Relaxed structures: I4/mmm Mn2Au(001) on Fm-3m LaTe(100)

2 cells of Mn2Au(001) on 1 of LaTe(100), with [110] along [011]; the film is strained by −2.2% and −2.2% in the plane and +2.4% along its normal. The learned potential PET-MAD placed the film on the substrate, for up to three pairs of terminations. DFT then relaxed up to 6 Å on each side of the interface, with the rest of the substrate held and the rest of the film rigid, and the same atoms of each slab alone.

The interface (6 Au, 4 La, 12 Mn and 4 Te atoms), relaxed in r2SCAN+rVV10:
26
Lattice="4.5725 0 0 0 4.5725 0 0 0 38.4" pbc="T T F"
Te 0.015 4.565 7.466
La 2.302 2.28 7.878
La 0.008 4.566 10.799
Te 2.295 2.281 10.953
Te 0.009 0.001 13.96
La 2.296 2.288 14.191
La 0.011 0.009 17.108
Te 2.297 2.294 17.421
Mn 2.299 0.017 19.58
Mn 0.014 2.3 19.58
Mn 0.013 0.014 20.87
Mn 2.3 2.303 20.902
Au 2.299 0.016 22.367
Au 0.014 2.301 22.367
Mn 0.013 0.015 23.814
Mn 2.3 2.302 23.822
Mn 2.3 0.015 25.178
Mn 0.013 2.302 25.178
Au 0.013 0.015 26.639
Au 2.3 2.302 26.639
Mn 2.3 0.015 28.099
Mn 0.013 2.302 28.099
Mn 0.013 0.015 29.507
Mn 2.3 2.302 29.507
Au 2.3 0.015 30.968
Au 0.013 2.302 30.968

The strained slab of I4/mmm Mn2Au(001) alone (6 Au and 12 Mn atoms), relaxed in r2SCAN+rVV10:
18
Lattice="4.5725 0 0 0 4.5725 0 0 0 25.6" pbc="T T F"
Mn 2.3 0.018 7.072
Mn 0.014 2.304 7.072
Mn 0.014 0.018 8.43
Mn 2.3 2.304 8.43
Au 2.3 0.018 9.93
Au 0.014 2.304 9.93
Mn 0.014 0.018 11.393
Mn 2.3 2.304 11.393
Mn 2.3 0.018 12.774
Mn 0.014 2.304 12.774
Au 0.014 0.018 14.234
Au 2.3 2.304 14.234
Mn 2.3 0.018 15.695
Mn 0.014 2.304 15.695
Mn 0.014 0.018 17.103
Mn 2.3 2.304 17.103
Au 2.3 0.018 18.564
Au 0.014 2.304 18.564

The interface (6 Au, 4 La, 12 Mn and 4 Te atoms), relaxed in r2SCAN+rVV10:
26
Lattice="4.5725 0 0 0 4.5725 0 0 0 38.4" pbc="T T F"
Te 0.015 4.565 6.973
La 2.302 2.28 7.386
La 0.008 4.566 10.306
Te 2.295 2.281 10.46
La 2.291 2.295 13.605
Te 0.005 0.009 13.747
Te 2.288 2.304 16.762
La 0.002 0.019 17.566
Au 2.287 0.03 19.91
Au 0.001 2.315 19.91
Mn 0.001 0.029 21.345
Mn 2.287 2.317 21.336
Mn 2.287 0.031 22.753
Mn 0.001 2.317 22.754
Au 0.001 0.031 24.207
Au 2.287 2.317 24.21
Mn 2.287 0.031 25.647
Mn 0.001 2.317 25.647
Mn 0.001 0.031 27.055
Mn 2.287 2.317 27.055
Au 2.287 0.031 28.516
Au 0.001 2.317 28.516
Mn 0.001 0.031 29.977
Mn 2.287 2.317 29.977
Mn 2.287 0.031 31.384
Mn 0.001 2.317 31.384

The strained slab of I4/mmm Mn2Au(001) alone (6 Au and 12 Mn atoms), relaxed in r2SCAN+rVV10:
18
Lattice="4.5725 0 0 0 4.5725 0 0 0 25.6" pbc="T T F"
Au 2.287 0.034 7.102
Au 0 2.32 7.102
Mn 0 0.034 8.499
Mn 2.287 2.32 8.499
Mn 2.287 0.034 9.918
Mn 0 2.32 9.918
Au 0 0.034 11.363
Au 2.287 2.32 11.363
Mn 2.287 0.034 12.826
Mn 0 2.32 12.826
Mn 0 0.034 14.234
Mn 2.287 2.32 14.234
Au 2.287 0.034 15.695
Au 0 2.32 15.695
Mn 0 0.034 17.156
Mn 2.287 2.32 17.156
Mn 2.287 0.034 18.564
Mn 0 2.32 18.564
